Relaxed structures from a DFT study of these cases:
- a Ga vacancy near the interface of amorphous Al2O3 on amorphous InGaZnO4
- a Ga vacancy with added H near the interface of amorphous Al2O3 on amorphous InGaZnO4

They can include metastable forms and reference structures, such as a clean host or a free molecule. Learned potentials proposed many of the starting structures, and made any amorphous part.

A periodic cell (Al52Ga19In20O158Zn20, charge +1), relaxed in r2SCAN:
269
Lattice="11 0 0 0 11 0 0 0 25.6374" pbc="T T T"
O 7.582 9.483 0.223
O 0.28 9.911 0.248
Ga 8.297 3.738 0.315
In 2.576 3.941 0.501
Zn 6.933 0.247 0.687
Zn 3.55 0.527 0.677
O 5.707 7.18 0.653
Ga 5.697 5.296 1.089
O 8.972 5.316 1.085
In 3.582 7.507 1.094
O 1.39 7.708 1.133
In 9.412 9.081 1.066
O 5.863 3.22 1.188
In 10.949 6.134 1.157
O 3.842 5.377 1.324
O 3.09 2.191 1.644
O 9.076 2.652 1.622
Zn 10.981 2.888 1.639
O 3.348 9.805 1.612
O 0.408 0.966 1.745
Zn 1.469 9.624 1.849
O 0.933 4.465 2.18
O 5.832 0.286 2.361
O 9.63 7.521 2.538
O 8.802 10.576 2.501
Ga 5.809 2.113 2.595
O 6.398 5.548 2.881
Zn 8.439 5.788 2.941
Ga 10.378 0.295 3.096
O 4.306 7.677 3.105
Ga 2.847 2.015 3.44
Zn 8.85 2.861 3.523
O 0.4 9.713 3.501
In 4.279 9.868 3.513
O 1.048 6.715 3.72
O 7.158 2.08 3.869
O 4.597 2.683 3.91
Zn 4.996 4.688 3.991
Ga 1.338 4.872 3.97
Ga 10.711 7.968 3.978
O 2.917 0.363 4.187
In 7.381 10.907 4.164
O 9.348 4.547 4.252
Zn 2.862 7.131 4.28
In 6.022 7.311 4.346
O 1.645 3.005 4.373
O 10.107 1.448 4.507
O 6.04 9.37 4.462
O 3.214 5.197 4.595
Zn 1.607 10.164 5.033
O 7.899 6.882 5.091
O 2.989 8.838 5.135
Ga 5.713 2.414 5.522
O 6.173 4.223 5.569
O 8.702 10.059 5.583
Zn 0.112 2.947 5.654
O 10.6 8.126 5.77
O 0.833 4.895 5.886
O 6.514 0.854 5.968
In 8.327 4.974 5.991
O 5.056 6.839 6.203
In 2.77 4.055 6.38
In 9.784 0.535 6.515
O 4.126 2.384 6.633
Zn 0.309 6.544 6.715
In 8.649 8.212 6.678
O 0.842 10.742 6.729
O 9.694 2.645 7.024
In 3.767 8.23 7.015
Zn 2.704 0.909 7.075
O 1.485 2.546 7.194
Zn 5.735 5.411 7.342
O 4.142 10.356 7.321
O 9.448 6.265 7.409
O 1.732 7.659 7.523
In 6.362 10.736 7.682
O 7.432 4.467 7.837
Ga 0.842 9.231 7.863
O 7.068 8.75 7.996
O 8.411 0.418 8.149
O 4.008 4.564 8.091
In 8.061 2.553 8.528
Ga 4.386 2.637 8.572
O 10.15 9.05 8.631
O 6.06 1.872 8.674
In 0.22 3.064 8.793
O 3.272 1.167 9.085
Zn 8.595 5.51 9.058
O 4.121 8.294 9.133
Ga 3.851 10.249 9.208
O 1.925 9.806 9.299
O 10.902 1.144 9.536
O 5.922 6.073 9.453
O 9.429 3.779 9.677
O 5.634 10.389 9.839
Ga 4.391 5.221 9.862
In 6.184 8.114 9.851
O 1.65 4.013 10.002
In 9.333 10.909 9.978
Zn 1.595 0.516 10.099
Ga 10.164 7.966 10.167
O 8.618 6.973 10.319
Zn 2.482 8.078 10.326
O 4.425 3.425 10.392
Zn 6.096 1.227 10.568
O 8.037 1.484 10.59
O 0.719 7.115 10.565
O 3.254 6.261 11.009
Ga 2.776 3.042 11.196
O 9.84 9.425 11.333
In 1.067 5.332 11.645
O 3.228 9.505 11.636
O 2.097 1.434 11.661
In 9.163 2.789 11.736
O 6.134 8.471 11.935
Zn 8.377 6.358 12.142
O 5.166 1.098 12.21
Zn 5.044 10.128 12.205
O 10.917 3.632 12.284
O 4.041 6.665 12.257
O 8.132 4.551 12.395
O 2.638 4.177 12.62
O 10.09 0.997 12.778
Ga 0.91 1.256 13.031
O 3.106 7.14 13.176
Ga 9.901 9.14 13.167
Ga 2.309 9.176 13.171
O 8.505 7.828 13.367
O 0.598 8.335 13.419
Ga 5.903 1.964 13.603
O 0.285 5.676 13.616
O 7.75 2.181 13.697
Zn 4.078 4.561 13.68
Ga 6.757 8.434 13.692
O 5.819 3.82 13.851
O 1.598 10.777 13.877
Al 7.709 4.037 14.028
O 6.305 10.175 14.041
Al 0.021 3.987 14.086
O 0.934 2.482 14.345
Al 0.604 7.027 14.625
O 9.579 10 14.733
In 9.299 1.111 14.805
O 9.394 3.705 14.86
O 3.17 9.143 14.908
O 7.499 5.586 14.984
O 5.752 7.603 15.181
O 5.322 1.449 15.327
O 4.158 5.719 15.314
Al 3.715 7.505 15.37
O 2.025 6.762 15.579
Al 2.053 10.42 15.586
Al 6.201 10.923 15.622
O 3.114 3.436 15.739
O 10.277 7.262 15.729
Al 5.872 5.731 15.781
O 0.687 4.283 16.006
Al 8.684 6.514 16.019
Al 1.415 2.509 16.062
Al 2.425 5.062 16.069
O 7.811 0.359 16.212
Al 9.899 8.998 16.212
O 2.307 1.004 16.265
O 8.211 8.25 16.347
O 0.61 9.631 16.328
Al 4.627 2.757 16.372
O 10.564 1.879 16.523
Al 9.793 3.558 16.685
O 5.79 4.104 16.671
O 5.546 9.742 16.754
Al 6.553 8.233 16.901
O 8.928 5.149 17.162
O 8.08 2.815 17.278
O 6.644 6.395 17.341
O 3.942 7.673 17.272
Al 7.28 4.342 17.604
O 2.816 10.17 17.632
Al 7.891 1.152 17.783
O 2.509 5.239 17.824
O 4.332 1.978 17.907
Al 4.259 9.306 17.868
O 1.581 2.606 18.015
Al 1.08 9.601 18.031
Al 2.68 1.072 18.109
Al 2.75 6.882 18.362
O 10.182 9.112 18.401
O 10.346 3.53 18.489
O 6.482 0.519 18.642
Al 10.904 1.785 18.582
Al 1.161 4.31 18.647
O 1.399 7.97 18.559
O 9.338 0.803 18.732
O 6.731 8.506 18.69
O 0.92 0.21 18.78
O 0.13 5.764 18.862
Al 7.206 6.793 19.133
Al 9.465 5.067 19.197
Al 10.71 7.451 19.233
O 7.472 4.77 19.311
O 8.952 6.864 19.293
Al 5.14 1.528 19.462
O 4.563 9.341 19.645
Al 9.491 10.282 19.606
O 3.372 0.896 19.849
Al 6.393 9.967 19.801
O 3.474 6.732 19.955
O 1.883 4.247 20.339
O 5.962 6.399 20.349
O 0.471 1.917 20.396
O 6.012 2.813 20.445
O 8.018 10.154 20.49
Al 0.991 0.203 20.682
Al 6.165 4.634 20.794
Al 4.857 7.764 20.769
O 2.096 9.773 20.831
O 5.583 0.363 20.877
O 9.772 4.733 20.924
Al 3.779 10.497 20.942
O 0.121 7.499 20.965
O 10.477 10.335 21.025
Al 2.954 5.472 21.074
Al 1.29 2.993 21.467
O 6.214 8.789 21.456
O 4.386 4.571 21.636
Al 6.611 1.67 21.821
Al 0.052 5.806 21.795
Al 1.676 8.187 21.765
O 3.615 8.238 22.017
O 1.816 6.285 22.149
Al 7.608 9.622 22.133
O 8.281 2.345 22.245
O 7.203 4.859 22.301
Al 8.893 4.202 22.388
O 1 0.483 22.497
O 2.691 2.462 22.492
O 0.412 3.962 22.623
Al 10.62 10.244 22.841
O 3.875 10.943 22.752
Al 4.146 3.368 22.921
O 6.998 0.105 23.001
O 9.079 9.081 22.975
O 5.617 2.401 23.126
O 9.791 5.955 23.076
Al 2.465 0.855 23.297
O 0.782 8.869 23.266
O 5.037 6.441 23.588
Al 4.15 7.907 23.647
Al 6.589 5.757 23.715
Al 5.357 10.834 23.742
Al 9.283 7.469 23.765
Al 8.715 1.724 23.869
O 10.013 0.53 24.169
O 9.317 3.546 24.207
O 7.587 7.169 24.196
Al 0.106 3.926 24.329
O 5.367 9.126 24.25
O 4.062 3.471 24.689
O 2.835 8.048 24.777
O 2.147 0.525 24.957
Al 5.72 2.648 25.028
Al 1.05 8.398 25.012
O 6.69 4.6 25.099
O 5.201 0.811 25.232
O 7.511 1.951 25.179
O 1.002 5.142 25.209
O 10.274 7.667 25.227
Al 6.564 8.224 25.207
O 0.585 2.57 25.347
Al 0.444 0.738 25.506

A periodic cell (Al52Ga19In20O158Zn20, charge +2, net moment 1 μB), relaxed in r2SCAN:
269
Lattice="11 0 0 0 11 0 0 0 25.6374" pbc="T T T"
O 7.581 9.493 0.221
O 0.269 9.915 0.243
Ga 8.286 3.737 0.307
In 2.567 3.935 0.512
O 5.68 7.179 0.622
Zn 6.94 0.259 0.686
Zn 3.548 0.515 0.672
Ga 5.687 5.301 1.077
O 8.964 5.311 1.069
In 10.942 6.132 1.144
In 3.565 7.506 1.104
O 1.379 7.715 1.133
In 9.41 9.085 1.056
O 5.856 3.23 1.173
O 3.834 5.374 1.335
O 3.087 2.171 1.642
O 9.07 2.637 1.6
Zn 10.968 2.88 1.635
O 3.339 9.814 1.632
O 0.41 0.962 1.75
Zn 1.461 9.635 1.842
O 0.922 4.455 2.157
O 5.825 0.275 2.354
O 9.622 7.516 2.51
O 8.799 10.582 2.488
Ga 5.774 2.104 2.559
O 6.387 5.557 2.865
Zn 8.424 5.793 2.918
Ga 10.374 0.294 3.098
O 4.307 7.682 3.103
Ga 2.825 1.977 3.433
Zn 8.832 2.85 3.495
O 0.387 9.704 3.487
In 4.26 9.867 3.535
O 1.048 6.699 3.688
O 7.13 2.098 3.825
O 4.571 2.677 3.875
Zn 4.962 4.692 3.94
Ga 1.312 4.856 3.944
Ga 10.713 7.947 3.939
In 7.386 10.912 4.13
O 9.347 4.532 4.217
O 2.886 0.351 4.254
O 1.621 2.986 4.34
Zn 2.863 7.105 4.268
In 6.021 7.32 4.337
O 10.079 1.428 4.514
O 6.031 9.386 4.484
O 3.185 5.174 4.563
O 7.921 6.891 5.022
Zn 1.558 10.082 5.046
O 2.982 8.809 5.135
Ga 5.713 2.41 5.455
O 6.139 4.224 5.533
Zn 0.067 2.909 5.609
O 8.709 10.06 5.57
O 10.647 8.117 5.729
O 6.575 0.889 5.919
O 0.797 4.858 5.857
In 8.31 4.991 5.929
O 5.052 6.799 6.173
In 2.725 3.974 6.302
O 4.108 2.301 6.539
In 9.806 0.474 6.561
In 8.698 8.209 6.62
Zn 0.344 6.53 6.679
O 0.863 10.669 6.779
Zn 2.704 0.846 6.938
O 9.713 2.557 7.049
In 3.788 8.192 6.994
O 1.463 2.452 7.118
Zn 5.672 5.282 7.281
O 9.464 6.268 7.347
O 4.178 10.336 7.289
O 1.767 7.622 7.535
In 6.376 10.736 7.572
O 7.481 4.43 7.762
O 7.032 8.745 7.832
Ga 0.857 9.167 7.933
O 3.912 4.438 8.019
O 8.374 0.38 8.185
In 8.037 2.535 8.486
Ga 4.333 2.574 8.464
O 6.026 1.85 8.592
O 10.125 8.998 8.577
In 0.22 2.962 8.738
O 3.227 1.096 9.049
Zn 8.683 5.465 8.97
O 4.227 8.357 9.116
Ga 3.811 10.229 9.15
O 5.792 5.878 9.248
O 1.945 9.703 9.405
O 10.811 1.084 9.58
O 9.457 3.772 9.631
In 6.281 7.832 9.557
Ga 4.204 5.16 9.805
O 5.626 10.633 9.837
O 1.665 3.798 9.97
Zn 1.517 0.468 10.06
Ga 10.077 7.949 10.124
In 9.165 10.947 10.076
O 8.452 7.007 10.177
O 4.467 3.296 10.321
Zn 2.572 7.933 10.351
Zn 5.962 1.579 10.612
O 7.945 1.611 10.611
O 0.587 7.095 10.586
O 6.27 9.669 10.748
O 3.114 6.156 10.815
Ga 2.832 2.896 11.151
O 9.787 9.418 11.31
In 1.231 5.304 11.524
O 2.104 1.306 11.662
In 9.196 2.883 11.675
O 6.136 7.053 11.814
O 3.356 9.308 11.831
Zn 8.122 6.376 12.022
O 5.218 1.095 12.313
O 10.924 3.739 12.265
O 8.112 4.559 12.395
Zn 5.087 10.12 12.428
O 2.732 4.048 12.556
O 10.085 1.07 12.772
O 5.724 7.862 12.772
Ga 0.899 1.352 13.025
Ga 9.897 9.108 13.123
Ga 2.228 9.371 13.207
O 8.501 7.827 13.296
O 0.631 8.378 13.429
O 0.637 5.693 13.639
Ga 5.953 1.994 13.684
O 7.788 2.232 13.832
Zn 4.003 4.377 13.809
O 5.826 3.834 13.923
Al 0.051 4.084 14.039
Al 7.723 4.095 14.046
O 1.56 10.889 13.969
O 6.326 10.09 14.132
Ga 7.009 8.381 14.239
O 0.954 2.585 14.334
Al 0.642 7.075 14.648
O 9.542 9.978 14.689
In 9.311 1.094 14.807
O 9.431 3.938 14.855
O 3.158 9.144 14.894
O 7.429 5.668 14.987
O 4.115 5.803 15.254
O 5.331 1.447 15.39
O 5.684 7.629 15.447
Al 3.721 7.585 15.575
O 3.139 3.499 15.725
O 2.029 6.862 15.669
O 10.243 7.29 15.695
Al 2.068 10.459 15.659
Al 6.201 10.929 15.703
Al 5.818 5.754 15.84
Al 8.687 6.478 16.005
Al 1.39 2.555 16.063
O 0.704 4.325 16.092
Al 2.403 5.122 16.092
O 8.095 8.258 16.178
Al 9.879 9.03 16.2
O 7.836 0.325 16.252
O 2.314 1.069 16.282
O 0.582 9.663 16.319
Al 4.621 2.777 16.41
O 10.538 1.926 16.458
Al 9.796 3.612 16.671
O 5.75 4.148 16.72
O 5.533 9.768 16.851
Al 6.514 8.218 17.039
O 8.056 2.85 17.249
O 8.916 5.178 17.188
O 6.656 6.382 17.434
O 3.927 7.714 17.4
Al 7.263 4.377 17.644
O 2.775 10.184 17.581
Al 7.889 1.192 17.794
O 4.31 2.014 17.94
O 2.533 5.272 17.85
Al 4.221 9.367 17.943
O 1.558 2.628 18.028
Al 1.029 9.624 18.031
Al 2.66 1.117 18.131
Al 2.712 6.904 18.445
O 10.121 9.129 18.355
O 10.324 3.542 18.489
Al 10.894 1.819 18.631
Al 1.159 4.338 18.638
O 1.364 8.008 18.582
O 6.482 0.555 18.657
O 9.338 0.837 18.736
O 0.908 0.231 18.777
O 0.125 5.783 18.843
O 6.8 8.521 18.76
Al 9.47 5.069 19.227
Al 7.222 6.782 19.21
O 8.962 6.87 19.336
Al 10.699 7.458 19.259
O 7.489 4.77 19.357
Al 5.131 1.541 19.486
Al 9.469 10.308 19.606
O 4.572 9.354 19.68
O 3.365 0.88 19.848
Al 6.395 9.993 19.845
O 3.453 6.759 20.02
O 1.866 4.274 20.344
O 0.468 1.925 20.411
O 5.946 6.399 20.381
O 6.004 2.821 20.456
O 8.015 10.216 20.525
Al 0.99 0.204 20.689
Al 6.151 4.63 20.825
Al 4.862 7.768 20.829
O 2.09 9.776 20.823
O 5.573 0.375 20.894
O 9.794 4.729 20.94
O 0.136 7.489 20.978
O 10.482 10.321 21.007
Al 3.769 10.493 20.977
Al 2.946 5.474 21.115
Al 1.286 3.011 21.474
O 6.231 8.802 21.47
O 4.375 4.561 21.646
Al 6.613 1.678 21.834
Al 0.065 5.804 21.832
Al 1.68 8.196 21.783
O 3.616 8.3 22.04
O 8.279 2.353 22.243
O 1.825 6.302 22.193
Al 7.613 9.642 22.16
O 7.2 4.867 22.31
Al 8.889 4.213 22.399
O 0.992 0.482 22.494
O 2.682 2.461 22.486
O 0.432 3.985 22.638
Al 10.617 10.245 22.842
O 3.868 10.964 22.767
Al 4.134 3.361 22.93
O 6.996 0.121 23.018
O 9.085 9.087 22.976
O 5.61 2.405 23.13
O 9.777 5.958 23.08
Al 2.45 0.862 23.306
O 0.783 8.88 23.268
O 5.034 6.47 23.524
Al 6.578 5.776 23.714
Al 4.146 7.931 23.666
Al 9.274 7.473 23.769
Al 5.353 10.853 23.755
Al 8.713 1.729 23.868
O 10.008 0.533 24.164
O 9.319 3.548 24.201
O 7.576 7.186 24.195
Al 0.106 3.926 24.339
O 5.364 9.146 24.259
O 4.047 3.474 24.691
O 2.83 8.057 24.788
O 2.137 0.517 24.96
Al 5.712 2.659 25.026
Al 1.044 8.402 25.015
O 6.675 4.612 25.087
O 5.197 0.825 25.241
O 7.504 1.963 25.171
O 1.003 5.146 25.206
O 10.272 7.669 25.221
Al 6.558 8.24 25.212
O 0.586 2.566 25.346
Al 0.437 0.738 25.51

A periodic cell (Al52Ga19In20O158Zn20, charge +2, net moment 1 μB), relaxed in r2SCAN:
269
Lattice="11 0 0 0 11 0 0 0 25.6374" pbc="T T T"
O 7.584 9.484 0.224
Ga 8.297 3.734 0.311
O 0.275 9.913 0.257
In 2.579 3.938 0.509
O 5.692 7.185 0.636
Zn 6.937 0.248 0.676
Zn 3.548 0.514 0.673
Ga 5.703 5.304 1.067
O 8.979 5.308 1.083
In 3.575 7.503 1.097
O 1.388 7.707 1.138
In 9.41 9.073 1.067
O 5.868 3.221 1.18
In 10.952 6.131 1.155
O 3.851 5.368 1.348
O 3.089 2.179 1.643
O 9.076 2.643 1.617
Zn 10.977 2.89 1.639
O 3.337 9.809 1.63
O 0.417 0.969 1.755
Zn 1.461 9.618 1.855
O 0.935 4.462 2.183
O 5.827 0.265 2.353
O 9.624 7.515 2.543
O 8.801 10.573 2.499
Ga 5.791 2.092 2.564
O 6.408 5.559 2.857
Zn 8.448 5.777 2.935
Ga 10.376 0.294 3.091
O 4.306 7.676 3.101
Ga 2.833 1.998 3.435
Zn 8.832 2.856 3.511
O 0.387 9.707 3.508
In 4.274 9.864 3.524
O 1.041 6.713 3.723
O 7.143 2.065 3.842
O 4.586 2.673 3.882
Zn 4.967 4.679 3.906
Ga 1.325 4.872 3.971
Ga 10.701 7.96 3.986
In 7.381 10.89 4.144
O 2.919 0.367 4.232
O 9.377 4.528 4.242
Zn 2.861 7.122 4.266
In 6.042 7.302 4.307
O 1.649 3.005 4.38
O 10.101 1.44 4.508
O 6.039 9.36 4.468
O 3.212 5.191 4.59
Zn 1.594 10.141 5.027
O 7.908 6.862 5.086
O 2.978 8.822 5.136
Ga 5.733 2.399 5.459
O 6.192 4.208 5.473
Zn 0.108 2.94 5.638
O 8.691 10.04 5.585
O 10.602 8.115 5.784
O 0.829 4.897 5.897
O 6.541 0.856 5.951
In 8.385 4.962 5.99
O 5.074 6.842 6.17
In 2.764 4.033 6.357
In 9.783 0.523 6.494
O 4.141 2.371 6.595
Zn 0.302 6.54 6.742
In 8.641 8.192 6.67
O 0.851 10.739 6.733
Zn 2.706 0.902 7.01
O 9.695 2.65 7.018
In 3.773 8.203 6.998
Zn 5.725 5.305 7.122
O 1.488 2.54 7.189
O 4.181 10.331 7.287
O 9.424 6.256 7.437
O 1.737 7.655 7.55
In 6.389 10.722 7.649
O 7.389 4.429 7.784
Ga 0.859 9.237 7.871
O 4.092 4.553 8.048
O 7.09 8.757 8.021
O 8.432 0.411 8.138
In 8.055 2.536 8.515
Ga 4.41 2.59 8.515
O 6.071 1.806 8.656
O 10.182 9.056 8.66
In 0.182 3.073 8.763
O 3.278 1.147 9.036
Zn 8.438 5.524 9.075
O 4.136 8.267 9.12
Ga 3.867 10.242 9.149
O 1.958 9.815 9.313
O 10.897 1.166 9.559
O 6.123 6.05 9.595
O 9.383 3.785 9.672
Ga 4.59 5.152 9.785
In 6.194 8.123 9.864
O 5.601 10.357 9.887
O 1.637 3.982 9.977
In 9.348 10.895 9.963
Zn 1.609 0.559 10.058
Ga 10.198 7.956 10.181
O 4.47 3.37 10.334
O 8.665 6.971 10.346
Zn 2.483 8.062 10.285
Zn 6.09 1.206 10.571
O 8.03 1.451 10.592
O 0.762 7.101 10.578
O 3.378 6.199 10.856
Ga 2.814 3.05 11.15
O 9.853 9.424 11.339
In 1.019 5.274 11.594
O 2.126 1.442 11.655
In 9.133 2.785 11.728
O 3.193 9.361 11.729
O 6.053 8.414 11.977
Zn 8.339 6.343 12.137
O 4.139 6.517 12.107
O 5.159 1.066 12.222
Zn 5.016 10.106 12.194
O 10.894 3.619 12.295
O 8.101 4.536 12.405
O 2.691 4.228 12.544
O 10.097 1.019 12.794
Ga 0.903 1.351 13.01
O 3.342 6.985 12.965
Ga 9.855 9.135 13.163
Ga 2.184 9.343 13.206
O 8.473 7.823 13.365
O 0.589 8.362 13.41
Ga 5.921 1.911 13.618
O 0.312 5.695 13.582
O 7.76 2.171 13.717
Ga 6.734 8.437 13.715
O 5.79 3.765 13.874
Zn 3.953 4.271 13.894
Al 7.682 4.029 14.042
O 1.572 10.891 13.951
Al 0.007 4.025 14.097
O 6.323 10.186 14.059
O 0.989 2.564 14.332
Al 0.594 7.046 14.606
O 9.57 9.991 14.733
In 9.301 1.096 14.811
O 9.387 3.748 14.867
O 3.141 9.135 14.866
O 7.471 5.595 14.98
O 5.736 7.627 15.217
O 4.149 5.752 15.324
O 5.326 1.434 15.355
O 2.045 6.789 15.508
Al 3.737 7.548 15.466
Al 2.074 10.449 15.649
Al 6.216 10.917 15.648
O 3.153 3.471 15.709
O 10.272 7.266 15.712
Al 5.858 5.744 15.794
O 0.706 4.322 16.004
Al 8.678 6.514 16.006
Al 1.389 2.534 16.068
Al 2.42 5.105 16.078
O 7.826 0.353 16.235
Al 9.895 9.002 16.22
O 2.319 1.055 16.283
O 0.605 9.645 16.333
Al 4.649 2.752 16.395
O 8.211 8.247 16.354
O 10.564 1.907 16.495
Al 9.759 3.567 16.693
O 5.785 4.116 16.681
O 5.538 9.742 16.77
Al 6.561 8.241 16.929
O 8.912 5.164 17.163
O 8.066 2.826 17.28
O 3.921 7.699 17.311
O 6.626 6.405 17.359
Al 7.271 4.36 17.618
O 2.808 10.179 17.589
Al 7.888 1.164 17.799
O 2.502 5.272 17.827
O 4.324 2.007 17.93
Al 4.256 9.335 17.898
O 1.573 2.641 18.014
Al 1.062 9.616 18.042
Al 2.671 1.107 18.126
Al 2.74 6.9 18.408
O 10.177 9.129 18.405
O 10.333 3.544 18.486
O 6.473 0.53 18.646
Al 10.903 1.809 18.606
O 1.391 7.989 18.572
O 9.344 0.822 18.735
Al 1.152 4.337 18.653
O 6.734 8.52 18.708
O 0.933 0.235 18.775
O 0.118 5.783 18.854
Al 9.457 5.082 19.211
Al 7.203 6.803 19.153
Al 10.701 7.465 19.249
O 7.474 4.782 19.322
O 8.947 6.878 19.31
Al 5.137 1.538 19.48
Al 9.484 10.299 19.614
O 4.557 9.353 19.66
Al 6.39 9.979 19.821
O 3.369 0.897 19.852
O 3.472 6.744 19.985
O 1.875 4.269 20.344
O 0.474 1.931 20.4
O 5.957 6.406 20.362
O 6.016 2.821 20.45
O 8.015 10.18 20.501
Al 0.993 0.214 20.689
Al 6.162 4.639 20.806
Al 4.861 7.771 20.796
O 2.089 9.781 20.828
O 5.58 0.372 20.887
O 9.78 4.739 20.93
O 0.126 7.502 20.975
O 10.479 10.345 21.024
Al 3.772 10.5 20.959
Al 2.953 5.479 21.099
Al 1.29 3.008 21.474
O 6.22 8.802 21.46
O 4.384 4.571 21.642
Al 6.617 1.678 21.829
Al 0.057 5.811 21.813
Al 1.675 8.198 21.776
O 3.614 8.27 22.028
Al 7.612 9.633 22.143
O 8.285 2.351 22.246
O 1.82 6.299 22.171
O 7.205 4.865 22.303
Al 8.895 4.21 22.394
O 0.998 0.496 22.497
O 2.689 2.471 22.494
O 0.417 3.976 22.632
Al 10.62 10.253 22.846
O 3.87 10.958 22.759
Al 4.146 3.371 22.927
O 7 0.115 23.008
O 9.083 9.088 22.976
O 5.617 2.405 23.13
O 9.786 5.959 23.081
Al 2.46 0.866 23.305
O 0.783 8.883 23.272
O 5.037 6.456 23.563
Al 6.588 5.769 23.71
Al 4.148 7.921 23.656
Al 5.356 10.846 23.743
Al 9.281 7.475 23.767
Al 8.72 1.728 23.87
O 10.015 0.533 24.172
O 9.321 3.548 24.21
O 7.584 7.18 24.195
Al 0.11 3.928 24.337
O 5.365 9.139 24.252
O 4.062 3.478 24.693
O 2.833 8.053 24.785
O 2.142 0.521 24.96
Al 5.719 2.651 25.026
Al 1.048 8.404 25.017
O 6.69 4.611 25.094
O 5.2 0.817 25.236
O 7.511 1.956 25.176
O 1.01 5.142 25.214
O 10.275 7.667 25.228
Al 6.561 8.234 25.204
O 0.587 2.57 25.352
Al 0.443 0.738 25.513
